Relaxed point defects in AgGaSe2 (P-4m2)

Each is one defect in a periodic cell, named by the atoms that it adds and removes. Nearby atoms may have rearranged, and its site needn't be the most stable one. Unless it was free, the lattice is the bulk crystal's, which may come from another functional.

One Se vacancy (Ag12Ga12Se23, charge +2), relaxed in r2SCAN:
47
Lattice="-3.9531 -7.9062 -6.3537 3.9531 -7.9062 6.3537 -7.9062 3.9531 6.3537" pbc="T T T"
Ga -6.54 -5.933 -2.773
Se -2.148 -11.866 -1.85
Se -5.792 -7.897 -1.717
Se -1.948 -7.941 -1.69
Se -5.892 -3.944 -1.683
Se -1.964 -3.929 -1.691
Ag -3.87 -7.863 0.104
Ag -7.887 -4.015 0.063
Ag -3.92 -3.941 0.06
Ag -0.014 -8.211 0.176
Ag -0.018 -3.714 0.156
Se -0.003 -5.949 1.614
Se -3.98 -9.9 1.731
Se -7.773 -1.97 1.749
Se -0.055 -10.25 1.806
Se -7.841 -5.986 1.752
Se -3.922 -5.889 1.757
Se -3.902 -1.938 1.759
Se 0.021 -1.674 1.79
Ga -5.963 -9.877 3.149
Ga -9.814 -5.928 3.126
Ga -1.918 -5.932 3.125
Ga -2.049 -9.899 3.167
Ga -5.867 -5.932 3.195
Ga -5.81 -1.989 3.232
Ga -1.959 -1.979 3.175
Ga -9.252 -1.979 3.579
Se -1.981 -7.914 4.549
Se 1.81 -7.909 4.492
Se -5.861 -11.853 4.587
Se -5.831 -7.924 4.598
Se -5.983 -3.97 4.638
Se -1.979 -3.962 4.561
Se -5.976 0.012 4.634
Ag -7.969 -7.341 5.85
Ag -7.988 3.389 5.876
Ag -0.093 -7.918 6.35
Ag -3.972 -3.894 6.291
Ag -3.913 0.019 6.251
Ag -3.886 -7.87 6.378
Ag -0.094 -3.936 6.365
Se -4.001 -5.883 8.057
Se -0.101 -5.943 8.095
Se -3.941 -1.95 8.051
Ga -5.936 -1.974 9.413
Ga -5.944 -5.951 9.473
Ga -2.088 -5.933 9.53

One Se vacancy (Ag12Ga12Se23, charge -2), relaxed in r2SCAN:
47
Lattice="-3.9531 -7.9062 -6.3537 3.9531 -7.9062 6.3537 -7.9062 3.9531 6.3537" pbc="T T T"
Ag -3.977 -7.258 -4.946
Ga -5.954 -5.97 -3.697
Se -5.958 -7.858 -1.884
Se -5.985 -4.058 -1.898
Se -1.906 -7.859 -1.843
Se -1.948 -4.018 -1.847
Se -1.778 -11.891 -1.693
Ag -3.941 -7.943 -0.157
Ag -7.967 -3.911 -0.167
Ag -3.963 -3.936 -0.154
Ag -3.827 -11.849 -0.091
Ag -7.846 -7.856 -0.029
Ag -0.031 -3.923 -0.035
Ag -0.032 -12.556 1.433
Se -7.66 -1.977 1.632
Se -0.06 -9.98 1.709
Se -4.015 -9.864 1.71
Se -7.869 -5.877 1.699
Se -3.936 -5.937 1.663
Se 0.039 -5.933 1.72
Se -3.815 -1.976 1.657
Se 0.107 -1.915 1.734
Ga -9.915 -1.983 2.706
Ga -5.893 -5.962 3.133
Ga -1.975 -5.949 3.111
Ga -5.784 -1.947 3.102
Ga -5.972 -9.869 3.186
Ga -2.052 -9.931 3.16
Ga 1.892 -9.872 3.233
Ga -9.78 -5.96 3.242
Ga 2.003 -5.944 3.217
Ga -1.903 -1.974 3.16
Se -5.88 -3.949 4.539
Se -6.083 -7.885 4.604
Se -1.986 -7.922 4.552
Se 2.09 -7.908 4.648
Se -1.934 -3.977 4.559
Se -5.915 0.022 4.574
Se -6.156 -11.796 4.668
Ag -4.059 -7.937 6.244
Ag 0.054 -7.847 6.279
Ag -7.897 -3.989 6.319
Ag -3.942 -4.003 6.336
Se -0.313 -5.887 8.013
Se -3.973 -1.972 8.047
Se -4.1 -5.968 8.082
Ga -2.151 -5.851 9.546

One Se vacancy (Ag12Ga12Se23, charge +1, atomic moments summing to 0.7 μB), relaxed in r2SCAN:
47
Lattice="-3.9531 -7.9062 -6.3537 3.9531 -7.9062 6.3537 -7.9062 3.9531 6.3537" pbc="T T T"
Ga -6.603 -5.944 -2.692
Se -2.146 -11.885 -1.845
Se -1.963 -7.962 -1.7
Se -5.787 -7.921 -1.703
Se -5.897 -3.926 -1.679
Se -1.972 -3.902 -1.702
Ag -3.913 -3.924 0.048
Ag -3.859 -7.871 0.111
Ag -7.887 -4.021 0.067
Ag -0.031 -3.724 0.144
Ag -0.029 -8.2 0.154
Se -0.002 -5.95 1.601
Se -3.981 -9.906 1.734
Se -3.922 -5.881 1.749
Se -7.768 -1.969 1.735
Se -0.058 -10.229 1.793
Se -7.842 -5.995 1.754
Se -3.885 -1.94 1.766
Se 0.033 -1.689 1.779
Ga -5.965 -9.876 3.147
Ga 1.947 -9.884 3.138
Ga -9.817 -5.94 3.143
Ga -1.915 -5.93 3.12
Ga -2.044 -9.894 3.175
Ga -5.867 -5.932 3.194
Ga -5.806 -1.985 3.22
Ga -1.938 -1.984 3.185
Ga -9.196 -1.979 3.63
Se -1.984 -7.899 4.542
Se 1.8 -7.884 4.497
Se -5.866 -11.852 4.583
Se -5.823 -7.924 4.595
Se -5.985 -3.968 4.629
Se -1.967 -3.976 4.56
Se -5.985 0.018 4.623
Ag -7.962 -7.305 5.826
Ag -7.997 3.344 5.848
Ag -3.923 0.021 6.242
Ag -3.964 -3.9 6.279
Ag -3.872 -7.863 6.385
Ag -0.1 -7.93 6.354
Ag -0.083 -3.945 6.375
Se -3.946 -1.952 8.043
Se -0.091 -5.951 8.104
Se -4.012 -5.872 8.062
Ga -5.94 -1.973 9.416
Ga -2.089 -5.928 9.519

One Se vacancy (Ag12Ga12Se23, charge -1, atomic moments summing to 0.6 μB), relaxed in r2SCAN:
47
Lattice="-3.9531 -7.9062 -6.3537 3.9531 -7.9062 6.3537 -7.9062 3.9531 6.3537" pbc="T T T"
Ag -3.947 -7.247 -4.802
Ga -5.937 -5.955 -3.503
Se -5.943 -7.878 -1.864
Se -5.973 -4.026 -1.868
Se -1.968 -3.99 -1.851
Se -1.935 -7.886 -1.849
Se -1.781 -11.885 -1.741
Ag -8.014 -3.946 -0.183
Ag -3.813 -11.831 -0.126
Ag -3.941 -7.925 -0.115
Ag -3.967 -3.943 -0.117
Ag -7.876 -7.86 -0.041
Ag -0.005 -12.544 1.594
Se -7.768 -1.996 1.628
Se -0.032 -9.967 1.691
Se -3.995 -9.878 1.698
Se -7.883 -5.874 1.678
Se -3.945 -5.935 1.674
Se 0.024 -5.937 1.704
Se -3.885 -1.963 1.658
Se 0.053 -1.912 1.689
Ga -9.886 -1.986 2.882
Ga -2.034 -9.9 3.143
Ga -5.911 -5.966 3.129
Ga -1.979 -5.954 3.114
Ga -5.852 -1.954 3.105
Ga -1.953 -1.993 3.14
Ga -5.962 -9.869 3.165
Ga 1.953 -9.838 3.184
Ga -9.816 -5.986 3.179
Se -5.887 -3.949 4.531
Se -5.914 0.028 4.546
Se -6.153 -11.81 4.624
Se -6.111 -7.894 4.583
Se -2 -7.921 4.563
Se 2.11 -7.895 4.614
Se -1.936 -3.976 4.553
Ag -4.111 -7.949 6.226
Ag 0.068 -7.861 6.245
Ag -7.88 -3.968 6.294
Ag -3.94 -4.003 6.32
Ag -7.918 -0.001 6.294
Se -4.029 -5.983 8.047
Se -0.17 -5.891 8.001
Se -3.956 -1.976 8.015
Ga -2.071 -5.848 9.511
Ga -5.893 -1.983 9.522

One Ga vacancy (Ag12Ga11Se24, charge -3), relaxed in r2SCAN:
47
Lattice="-3.9531 -7.9062 -6.3537 3.9531 -7.9062 6.3537 -7.9062 3.9531 6.3537" pbc="T T T"
Se -3.884 -5.939 -4.45
Ga -5.887 -5.938 -3.272
Ga -1.925 -9.837 -3.078
Se -1.96 -7.862 -1.865
Se -1.988 -4.029 -1.885
Se -1.967 -11.9 -1.754
Se -5.959 -3.97 -1.757
Se -5.92 -7.903 -1.742
Ag -3.772 -7.98 -0.069
Ag -0.164 -7.991 -0.063
Ag -3.804 -3.84 -0.102
Ag -0.231 -3.782 -0.064
Ag -3.95 -11.853 0.006
Ag -7.921 -7.867 -0.025
Ag -0.12 -15.608 0.071
Ag -0.087 -12.051 0.093
Ag -7.834 -3.754 0.069
Se -3.954 -5.92 1.689
Se 0.013 -5.905 1.667
Se -3.995 -9.872 1.78
Se -0.005 -9.877 1.75
Se -7.872 -5.933 1.753
Se -3.885 -1.973 1.755
Se 0.069 -1.957 1.763
Se -7.946 -1.974 1.886
Ga -1.962 -5.929 3.096
Ga -5.949 -1.974 3.078
Ga -5.953 -9.893 3.249
Ga -1.97 -9.915 3.168
Ga -5.9 -5.933 3.18
Ga 1.949 -5.937 3.156
Ga -1.902 -1.946 3.164
Ga 1.952 -9.955 3.27
Se -1.998 -7.889 4.56
Se 1.952 -7.886 4.587
Se -1.961 -3.965 4.569
Se -5.917 -3.949 4.597
Se -5.959 -0.02 4.619
Se -5.957 -11.873 4.673
Se -5.932 -7.898 4.659
Ag -0.031 -7.9 6.349
Ag -3.958 -3.968 6.347
Ag -3.882 -8.085 6.43
Se -3.983 -5.919 8.111
Se -0.068 -5.926 8.123
Se -3.947 -1.967 8.11
Ga -2.034 -5.942 9.565

One Ga vacancy (Ag12Ga11Se24, charge -2, atomic moments summing to 0.8 μB), relaxed in r2SCAN:
47
Lattice="-3.9531 -7.9062 -6.3537 3.9531 -7.9062 6.3537 -7.9062 3.9531 6.3537" pbc="T T T"
Se -3.887 -5.943 -4.435
Ga -5.906 -5.937 -3.246
Ga -1.928 -9.825 -3.089
Se -1.96 -7.855 -1.861
Se -1.986 -4.023 -1.89
Se -1.968 -11.894 -1.773
Se -5.915 -7.9 -1.737
Se -5.945 -3.962 -1.743
Ag -3.77 -7.976 -0.059
Ag -3.795 -3.858 -0.086
Ag -3.947 -11.862 -0.004
Ag -0.173 -7.991 -0.039
Ag -7.913 -7.86 -0.012
Ag -0.238 -3.79 -0.049
Ag -0.112 -15.597 0.068
Ag -0.099 -12.078 0.092
Ag -7.837 -3.735 0.078
Se -0.012 -9.912 1.726
Se -7.87 -5.901 1.742
Se -3.959 -5.923 1.693
Se 0.005 -5.904 1.663
Se -3.903 -1.966 1.746
Se 0.053 -1.926 1.739
Se -3.987 -9.882 1.768
Se -7.97 -1.975 1.929
Ga -1.972 -5.925 3.102
Ga -5.939 -1.974 3.11
Ga 1.961 -9.95 3.243
Ga -5.943 -9.885 3.234
Ga -1.976 -9.914 3.166
Ga -5.896 -5.925 3.189
Ga -1.927 -1.938 3.161
Se -1.993 -7.894 4.56
Se 1.957 -7.887 4.571
Se -1.957 -3.956 4.562
Se -5.927 -3.949 4.614
Se -5.962 -0.014 4.631
Se -5.957 -11.87 4.662
Se -5.938 -7.9 4.66
Ag -0.024 -7.893 6.342
Ag -3.95 -3.979 6.348
Ag -3.875 -8.123 6.437
Se -3.965 -5.95 8.09
Se -0.054 -5.925 8.118
Se -3.941 -1.97 8.091
Ga -5.951 -1.981 9.494
Ga -2.013 -5.949 9.562

One interstitial Se atom (Ag12Ga12Se25, charge -2), loosely relaxed in r2SCAN:
49
Lattice="-3.9531 -7.9062 -6.3537 3.9531 -7.9062 6.3537 -7.9062 3.9531 6.3537" pbc="T T T"
Ga -6.293 -5.965 -3.089
Se -1.915 -11.656 -2.076
Se -2.192 -3.99 -1.826
Se -5.998 -7.961 -1.69
Se -2.018 -7.856 -1.711
Se -6.148 -3.907 -1.737
Ag -0.154 -3.893 -0.196
Ag -0.266 -11.982 -0.101
Ag -3.6 -11.897 -0.081
Ag -0.026 -7.901 -0.011
Ag -4.005 -7.799 0.012
Ag -4.153 -3.931 0.029
Ag -7.89 -7.488 0.142
Ag -7.262 -3.353 0.439
Se -9.813 -3.625 1.001
Se -3.927 -9.895 1.642
Se -0.061 -9.934 1.658
Se 0.055 -5.877 1.654
Se -0.189 -2.064 1.735
Se -0.461 -13.69 1.883
Se -3.807 -5.935 1.852
Se -7.472 -5.71 1.889
Se -3.9 -2.063 1.919
Se -7.6 -1.538 2.248
Ga -9.817 -5.451 2.746
Ga -5.933 -10.021 3.036
Ga -10.005 -2.133 2.956
Ga -1.998 -9.909 3.111
Ga 1.902 -9.937 3.113
Ga -1.806 -5.957 3.198
Ga -1.939 -2.115 3.319
Ga -5.69 -6.114 3.389
Ga -5.696 -1.992 3.525
Se -6.124 -12.004 4.283
Se 1.928 -7.87 4.439
Se -1.832 -7.975 4.57
Se -5.91 -8.168 4.679
Se -5.802 -4.071 4.798
Se -1.878 -4.083 4.754
Se -5.83 0.13 4.757
Ag -3.816 -8.365 6.216
Ag 0.151 -8.088 6.418
Ag 3.546 -7.819 6.433
Ag -3.842 -3.954 6.538
Se -4.149 -6.122 7.902
Se -3.927 -1.814 7.949
Se -0.177 -6.006 7.981
Ga -2.185 -6.044 9.333
Ga -5.863 -1.871 9.426

One interstitial Se atom (Ag12Ga12Se25, charge -1, atomic moments summing to 0.7 μB), relaxed in r2SCAN:
49
Lattice="-3.9531 -7.9062 -6.3537 3.9531 -7.9062 6.3537 -7.9062 3.9531 6.3537" pbc="T T T"
Ga -2.152 -6.005 -3.309
Ga -6.278 -5.976 -3.137
Se -1.952 -11.654 -2.027
Se -2.175 -3.966 -1.804
Se -6.13 -3.929 -1.778
Se -5.975 -7.953 -1.737
Se -2.031 -7.836 -1.69
Ag -0.134 -3.931 -0.163
Ag -3.683 -11.87 -0.069
Ag -0.221 -11.9 -0.112
Ag -0.016 -7.886 -0.019
Ag -4.028 -7.845 0.031
Ag -4.177 -3.966 0.009
Ag -7.859 -7.662 0.102
Ag -7.217 -3.505 0.468
Se -9.745 -3.524 1.104
Se -3.981 -9.904 1.683
Se -0.073 -9.904 1.673
Se 0.034 -5.879 1.674
Se -0.106 -2 1.668
Se -0.446 -13.684 1.814
Se -3.849 -5.939 1.829
Se -7.537 -5.839 1.858
Se -3.871 -2.065 1.857
Se -7.593 -1.61 2.189
Ga -9.804 -5.509 2.836
Ga -5.972 -10.003 3.096
Ga -2.021 -9.89 3.109
Ga 1.872 -9.896 3.136
Ga -1.852 -5.938 3.184
Ga -1.898 -2.074 3.24
Ga -5.719 -6.086 3.37
Ga -5.661 -1.996 3.471
Se -6.045 -12.009 4.378
Se 1.913 -7.85 4.503
Se -1.855 -7.954 4.561
Se -5.911 -8.127 4.693
Se -1.889 -4.028 4.692
Se -5.846 0.09 4.73
Se -5.815 -4.059 4.768
Ag -3.805 -8.329 6.229
Ag 3.792 -7.768 6.281
Ag 0.082 -8.044 6.424
Ag -3.833 -4.013 6.495
Se -4.159 -6.119 7.964
Se -0.206 -5.973 7.998
Se -3.955 -1.905 7.999
Ga -2.198 -6.038 9.373
Ga -5.9 -1.866 9.458

One interstitial Ga atom (Ag12Ga13Se24, charge +3), relaxed in r2SCAN:
49
Lattice="-3.9531 -7.9062 -6.3537 3.9531 -7.9062 6.3537 -7.9062 3.9531 6.3537" pbc="T T T"
Ga -6.163 -5.719 -3.19
Ga -3.942 -7.92 -3.127
Se -5.997 -7.918 -1.867
Se -1.901 -7.923 -1.835
Se -1.969 -11.945 -1.677
Se -6.023 -3.901 -1.675
Se -1.907 -3.907 -1.612
Ag -4.074 -11.649 -0.135
Ag -4.007 -4.055 -0.07
Ag -3.954 -7.922 -0.001
Ag -8.047 -3.846 0.05
Se -4.008 -2.038 1.622
Se -3.946 -9.87 1.748
Se -7.829 -5.915 1.663
Se -3.928 -5.94 1.718
Se -7.856 -1.837 1.659
Se 0.021 -10.012 1.842
Se 0.042 -5.803 1.791
Se 0.013 -13.816 1.881
Se 0.003 -2.019 1.869
Ga -5.877 -5.995 3.148
Ga -5.917 -1.997 3.117
Ga -5.908 -9.914 3.173
Ga -2.002 -9.873 3.191
Ga -9.646 -6.159 3.178
Ga -1.979 -5.971 3.159
Ga -2.205 -2.217 3.156
Ga -9.658 -1.754 3.193
Se -6.138 -3.977 4.515
Se -5.695 0.004 4.487
Se -5.953 -11.867 4.616
Se -5.853 -7.936 4.58
Se -1.875 -7.909 4.579
Se 1.923 -7.924 4.663
Se -2.158 -4.046 4.664
Ag -7.631 -0.255 6.145
Ag -7.816 -7.632 6.21
Ag 3.928 -7.914 6.326
Ag -3.84 -7.723 6.255
Ag -4.28 -4.039 6.308
Ag -0.016 -7.837 6.445
Ag -4.205 -0.112 6.57
Ag -7.596 -3.975 6.672
Se -0.069 -5.781 7.987
Se -3.975 -5.929 8.132
Se -3.934 -2.114 8.122
Ga -1.982 -5.876 9.494
Ga -5.885 -5.924 9.598
Ga -5.875 -2.045 9.558

One interstitial Ga atom (Ag12Ga13Se24, charge +2, atomic moments summing to 0.7 μB), relaxed in r2SCAN:
49
Lattice="-3.9531 -7.9062 -6.3537 3.9531 -7.9062 6.3537 -7.9062 3.9531 6.3537" pbc="T T T"
Ga -6.163 -5.723 -3.193
Ga -3.935 -7.918 -3.127
Se -6.002 -7.915 -1.866
Se -1.893 -7.919 -1.825
Se -1.973 -11.986 -1.675
Se -6.03 -3.873 -1.689
Se -1.892 -3.862 -1.602
Ag -4.006 -4.072 -0.096
Ag -3.949 -7.928 -0.016
Ag -8.031 -3.854 0.056
Se -4.018 -2.068 1.622
Se -3.955 -9.869 1.743
Se -7.798 -5.929 1.658
Se -3.901 -5.946 1.708
Se -7.862 -1.828 1.661
Se 0.012 -10 1.83
Se 0.048 -5.81 1.78
Se 0.012 -13.805 1.88
Se 0.005 -2.026 1.873
Ga -5.853 -5.987 3.13
Ga -5.925 -1.985 3.103
Ga -5.909 -9.909 3.179
Ga -2.009 -9.856 3.191
Ga -9.637 -6.157 3.198
Ga -1.967 -5.965 3.163
Ga -2.2 -2.202 3.163
Ga -9.666 -1.752 3.228
Ga 2.004 -9.869 3.25
Se -6.133 -3.971 4.502
Se -5.697 0.014 4.481
Se -5.962 -11.86 4.627
Se -5.861 -7.923 4.576
Se -1.869 -7.898 4.58
Se 1.921 -7.927 4.666
Se -2.161 -4.059 4.661
Ag -7.835 -7.651 6.213
Ag -3.839 -7.736 6.25
Ag -0.119 -3.76 6.217
Ag -7.618 -0.232 6.156
Ag 3.921 -7.916 6.346
Ag -4.278 -4.051 6.301
Ag -0.001 -7.855 6.469
Ag -4.19 -0.121 6.561
Ag -7.589 -3.976 6.656
Se -0.101 -5.778 7.991
Se -4.001 -5.932 8.128
Se -3.939 -2.122 8.126
Ga -2.008 -5.862 9.491
Ga -5.881 -2.058 9.569

Se in place of one Ag atom (Ag11Ga12Se25, charge +1), loosely relaxed in r2SCAN:
48
Lattice="-3.9531 -7.9062 -6.3537 3.9531 -7.9062 6.3537 -7.9062 3.9531 6.3537" pbc="T T T"
Se -3.749 -7.889 -5.57
Se -3.95 -5.859 -4.374
Ga -6.147 -5.923 -3.081
Se -1.994 -11.932 -1.758
Se -5.918 -7.898 -1.708
Se -1.938 -7.902 -1.686
Se -5.993 -3.926 -1.742
Se -2.014 -3.875 -1.746
Ag -8.083 -3.939 -0.076
Ag -3.927 -7.861 0.024
Ag -4.01 -3.912 -0.004
Se -0.028 -9.997 1.673
Se -3.951 -9.882 1.684
Se -7.874 -5.885 1.74
Se -3.951 -5.89 1.733
Se -0.015 -5.825 1.689
Se -7.901 -1.986 1.724
Se -3.979 -1.912 1.709
Se 0.021 -2.029 1.965
Ga -5.944 -9.923 3.08
Ga -1.994 -9.886 3.12
Ga -1.975 -5.932 3.144
Ga -5.9 -5.94 3.182
Ga -5.94 -1.988 3.165
Ga -9.689 -5.949 3.305
Ga -2.161 -1.981 3.272
Ga -9.703 -1.944 3.311
Se 2.123 -7.917 4.45
Se -6.024 -11.892 4.476
Se -5.93 -7.961 4.547
Se -1.901 -7.919 4.547
Se -5.934 -3.956 4.596
Se -1.994 -3.973 4.612
Se -5.963 0.019 4.552
Ag -3.917 -7.993 6.226
Ag 0.193 -7.912 6.172
Ag -7.902 -8.048 6.297
Ag -7.929 0.122 6.314
Ag -4.016 0.095 6.303
Ag -3.989 -3.958 6.366
Ag -0.014 -3.978 6.358
Ag -7.85 -3.948 6.434
Se -3.978 -6.018 7.971
Se -0.025 -6.001 8.024
Se -3.953 -1.917 7.994
Ga -5.932 -5.909 9.416
Ga -2.033 -5.942 9.422
Ga -5.912 -2.009 9.428

Se in place of one Ga atom (Ag12Ga11Se25, charge +1), relaxed in r2SCAN:
48
Lattice="-3.9531 -7.9062 -6.3537 3.9531 -7.9062 6.3537 -7.9062 3.9531 6.3537" pbc="T T T"
Ga -5.938 -5.939 -3.178
Se -2.03 -11.899 -1.754
Se -5.902 -7.895 -1.751
Se -5.894 -3.956 -1.768
Se -1.929 -8.085 -1.619
Se -2.064 -3.783 -1.589
Ag -7.867 -4.017 -0.063
Ag -7.9 -7.891 -0.016
Ag -3.971 -7.944 0.024
Ag -0.029 -3.861 0.014
Ag 0.049 -7.979 0.111
Ag -4.077 -3.915 0.117
Se -7.806 -1.997 1.642
Se -0.01 -13.779 1.665
Se -3.945 -9.92 1.738
Se -7.907 -5.928 1.75
Se -3.957 -5.95 1.745
Se -0.006 -5.898 1.715
Se 0.012 -9.958 1.771
Se -3.935 -1.912 1.758
Se 0.009 -1.902 1.757
Ga -5.928 -9.894 3.15
Ga -1.979 -9.882 3.166
Ga 1.99 -9.839 3.197
Ga -9.878 -6.002 3.161
Ga -5.926 -5.933 3.171
Ga -1.967 -5.925 3.161
Se -9.816 -2.016 3.233
Ga -5.877 -1.977 3.208
Ga -1.958 -1.977 3.19
Se -5.927 -11.859 4.597
Se -5.908 -7.917 4.581
Se -1.953 -7.909 4.58
Se 1.959 -7.863 4.593
Se -5.963 -3.96 4.602
Se -2.032 -3.958 4.594
Se -5.952 -0.006 4.623
Ag -7.926 -7.853 6.24
Ag -3.924 -7.858 6.312
Ag 3.924 -7.855 6.309
Ag -0.006 -7.849 6.343
Ag -0.076 -3.982 6.328
Ag -4.011 -3.989 6.37
Se -3.95 -5.96 8.125
Se 0.002 -5.917 8.105
Se -3.945 -1.975 8.073
Ga -1.964 -5.941 9.546
Ga -5.924 -1.977 9.489

Ag in place of one Se atom (Ag13Ga12Se23, charge +1), loosely relaxed in r2SCAN:
48
Lattice="-3.9531 -7.9062 -6.3537 3.9531 -7.9062 6.3537 -7.9062 3.9531 6.3537" pbc="T T T"
Ag -3.905 -7.082 -4.181
Ga -5.85 -5.904 -3.09
Ga -2.023 -5.854 -3.059
Se -2.137 -11.871 -1.801
Se -1.798 -7.93 -1.667
Se -6.026 -3.956 -1.665
Se -5.999 -7.948 -1.649
Se -1.956 -3.892 -1.635
Ag -3.885 -7.887 -0.119
Ag -4.013 -3.912 -0.023
Ag 0.025 -3.887 0.107
Ag 0.115 -8.272 0.231
Ag -7.969 -3.882 0.172
Se -3.948 -9.818 1.739
Se 0.032 -5.995 1.656
Se -3.922 -5.919 1.679
Se -7.864 -5.962 1.754
Se -4.019 -1.991 1.795
Se -7.97 -1.875 1.805
Se -0.02 -1.829 1.814
Se -0.003 -10.29 1.869
Ga -1.952 -5.956 3.095
Ga -2.023 -9.936 3.213
Ga -5.91 -9.85 3.168
Ga -9.792 -5.904 3.216
Ga -5.85 -5.91 3.152
Ga -5.992 -1.961 3.233
Ga -2.089 -1.973 3.25
Se -5.849 -11.823 4.619
Se -5.805 -7.877 4.597
Se -1.946 -7.914 4.55
Se 1.793 -7.92 4.572
Se -5.971 -3.966 4.627
Se -1.933 -4.001 4.562
Se -5.961 0.039 4.627
Ag -7.943 -7.264 5.852
Ag -7.973 3.466 5.954
Ag -3.929 -3.961 6.255
Ag -3.827 -7.817 6.387
Ag -0.089 -3.922 6.447
Ag -4.071 -0.065 6.417
Ag -0.155 -7.888 6.46
Se -3.909 -5.859 8.126
Se 0.082 -5.913 8.137
Se -3.932 -2.038 8.116
Ga -5.878 -5.961 9.546
Ga -1.909 -5.905 9.545
Ga -5.916 -1.999 9.489

Ag in place of one Se atom (Ag13Ga12Se23, charge -1), relaxed in r2SCAN:
48
Lattice="-3.9531 -7.9062 -6.3537 3.9531 -7.9062 6.3537 -7.9062 3.9531 6.3537" pbc="T T T"
Ag -4.018 -7.166 -4.432
Ga -6.045 -5.823 -3.597
Se -6.012 -3.97 -1.858
Se -5.972 -7.764 -1.823
Se -1.963 -3.956 -1.775
Se -1.854 -7.816 -1.721
Se -1.725 -11.896 -1.565
Ag -3.933 -7.885 -0.12
Ag -4.01 -3.963 -0.118
Ag -3.815 -11.75 -0.043
Ag -7.839 -7.919 0.047
Ag -0.029 -3.744 0.009
Ag 0.038 -7.856 0.101
Ag -7.784 -3.905 0.094
Ag -0.273 -12.546 1.209
Se -0.092 -9.987 1.684
Se -4.018 -9.799 1.739
Se -3.923 -5.909 1.73
Se -3.833 -2.006 1.728
Se -7.675 -1.889 1.727
Se -7.826 -5.932 1.791
Se 0.057 -5.802 1.753
Se 0.139 -1.903 1.939
Ga -9.917 -1.886 2.822
Ga -2.048 -9.853 3.171
Ga 1.841 -9.906 3.187
Ga -5.949 -9.809 3.227
Ga -5.847 -5.96 3.227
Ga -1.953 -5.874 3.151
Ga 2.017 -5.859 3.241
Ga -5.797 -1.955 3.187
Ga -1.976 -1.906 3.263
Ga -9.654 -5.915 3.407
Se -5.86 -11.833 4.64
Se -1.982 -7.859 4.563
Se 1.824 -7.906 4.587
Se -5.899 -3.945 4.616
Se -1.914 -3.92 4.627
Se -5.893 0.026 4.64
Se -6.067 -7.885 4.7
Ag -7.962 3.168 5.906
Ag -4.002 -7.896 6.28
Ag -3.93 -4.004 6.35
Ag -0.089 -7.894 6.43
Se -0.322 -5.845 8.002
Se -4.101 -5.933 8.128
Se -3.951 -2.012 8.127
Ga -2.128 -5.908 9.55

Ag in place of one Se atom (Ag13Ga12Se23, charge -3), relaxed in r2SCAN:
48
Lattice="-3.9531 -7.9062 -6.3537 3.9531 -7.9062 6.3537 -7.9062 3.9531 6.3537" pbc="T T T"
Ag -3.947 -7.264 -4.715
Ga -5.823 -5.958 -3.403
Ga -1.916 -9.901 -3.015
Se -1.856 -7.838 -1.729
Se -6.079 -3.963 -1.693
Se -1.936 -4.046 -1.711
Se -1.764 -11.929 -1.634
Se -6.035 -7.954 -1.637
Ag -3.908 -7.897 -0.112
Ag -3.995 -3.842 -0.113
Ag -3.803 -11.915 -0.002
Ag -8.08 -3.909 0.027
Ag 0.019 -8.021 0.097
Ag -0.04 -3.84 0.09
Ag 0.007 -12.569 1.457
Se -3.974 -9.86 1.715
Se -3.865 -5.893 1.674
Se -7.742 -1.94 1.735
Se -0.09 -10.043 1.785
Se -7.888 -5.896 1.786
Se 0.052 -5.934 1.761
Se -3.863 -2.001 1.795
Se 0.021 -1.894 1.851
Ga -9.964 -1.961 2.895
Ga -5.84 -5.963 3.141
Ga -5.934 -9.908 3.15
Ga -2.067 -9.942 3.242
Ga -1.954 -5.95 3.159
Ga -5.861 -1.979 3.19
Ga 1.905 -9.965 3.264
Ga 1.993 -5.981 3.262
Ga -1.955 -1.975 3.298
Se -6.04 -11.896 4.566
Se -6.043 -7.925 4.584
Se -1.949 -7.917 4.6
Se -5.925 -3.972 4.598
Se -1.914 -4.016 4.648
Se -5.985 -0.014 4.622
Se 2.065 -7.976 4.663
Ag -7.842 -10.065 5.55
Ag -4.029 -7.958 6.24
Ag -3.967 -4.061 6.342
Ag 0.086 -7.929 6.358
Ag -4.073 0.042 6.436
Se -4.089 -6.018 8.085
Se -0.151 -5.971 8.077
Se -3.991 -2.039 8.079
Ga -2.075 -5.969 9.469

Ag in place of one Se atom (Ag13Ga12Se23, charge -2, atomic moments summing to 0.6 μB), relaxed in r2SCAN:
48
Lattice="-3.9531 -7.9062 -6.3537 3.9531 -7.9062 6.3537 -7.9062 3.9531 6.3537" pbc="T T T"
Ag -3.954 -7.284 -4.639
Ga -5.944 -5.971 -3.503
Se -6.045 -4.025 -1.769
Se -1.805 -11.965 -1.653
Se -5.99 -7.906 -1.733
Se -1.861 -7.884 -1.736
Se -1.959 -4.043 -1.724
Ag -3.921 -7.897 -0.109
Ag -4.015 -3.885 -0.089
Ag -3.83 -11.899 -0.008
Ag -7.937 -7.89 0.046
Ag -7.983 -3.914 0.01
Ag 0.039 -8.013 0.071
Ag -0.047 -3.875 0.058
Ag -0.002 -12.577 1.599
Se -3.972 -9.858 1.71
Se -3.911 -5.917 1.701
Se 0.015 -5.946 1.737
Se -7.685 -1.954 1.734
Se -0.079 -10.022 1.789
Se -7.876 -5.915 1.771
Se -3.825 -1.987 1.762
Se 0.08 -1.932 1.841
Ga -9.889 -1.992 2.879
Ga -5.925 -9.889 3.15
Ga -2.065 -9.939 3.236
Ga -5.869 -5.953 3.167
Ga -1.974 -5.96 3.161
Ga 1.966 -5.986 3.203
Ga -5.8 -1.963 3.188
Ga 1.894 -9.952 3.278
Ga -9.781 -5.973 3.321
Ga -1.918 -1.987 3.265
Se -6.041 -11.825 4.64
Se -6.034 -7.925 4.604
Se -1.972 -7.924 4.607
Se -5.897 -3.963 4.602
Se -1.92 -4.01 4.632
Se -5.956 -0.002 4.644
Se 2.03 -7.942 4.658
Ag -7.887 -10.026 5.6
Ag -4.035 -7.959 6.279
Ag 0.052 -7.89 6.362
Ag -3.947 -4.055 6.359
Se -4.108 -6.005 8.117
Se -0.258 -5.933 8.086
Se -3.977 -2.028 8.073
Ga -2.143 -5.929 9.548
